Relaxed crystal structures

CaMnAsH (P4/nmm), relaxed in r2SCAN:
{"group": "P4/nmm", "origin": 2, "cell": {"a": 4.007, "c": 8.402}, "sites": [["Ca", "2c", 0.25, 0.25, 0.36], ["Mn", "2a", 0.75, 0.25, 0], ["As", "2c", 0.25, 0.25, 0.8162], ["H", "2b", 0.75, 0.25, 0.5]]}

CaMnAsH (R-3m), relaxed in r2SCAN:
{"group": "R-3m", "cell": {"a": 4.143, "c": 30.377}, "sites": [["Ca", "6c", 0, 0, 0.3837], ["Mn", "6c", 0, 0, 0.1935], ["As", "6c", 0, 0, 0.1105], ["H", "6c", 0, 0, 0.3082]]}

CaMn5As4 (P-3m1), relaxed in r2SCAN:
{"group": "P-3m1", "cell": {"a": 4.163, "c": 13.374}, "sites": [["Ca", "1a", 0, 0, 0], ["Mn", "1b", 0, 0, 0.5], ["Mn", "2d", "1/3", "2/3", 0.3262], ["Mn", "2d", "1/3", "2/3", 0.8004], ["As", "2d", "1/3", "2/3", 0.1362], ["As", "2d", "1/3", "2/3", 0.6111]]}

CaMn5As4 (C2/m), relaxed in r2SCAN:
{"group": "C2/m", "cell": {"a": 15.287, "b": 4.172, "c": 7.189, "beta": 118.18}, "sites": [["Ca", "2a", 0, 0, 0], ["Mn", "2d", 0, 0.5, 0.5], ["Mn", "4i", 0.3125, 0, 0.9815], ["Mn", "4i", 0.811, 0, 0.4771], ["As", "4i", 0.1228, 0, 0.7816], ["As", "4i", 0.6245, 0, 0.2989]]}

CaMn2As2 (P63/mmc), relaxed in r2SCAN:
{"group": "P6_3/mmc", "cell": {"a": 4.203, "c": 14.142}, "sites": [["Ca", "2b", 0, 0, 0.25], ["Mn", "4f", "1/3", "2/3", 0.9408], ["As", "4f", "1/3", "2/3", 0.1185]]}
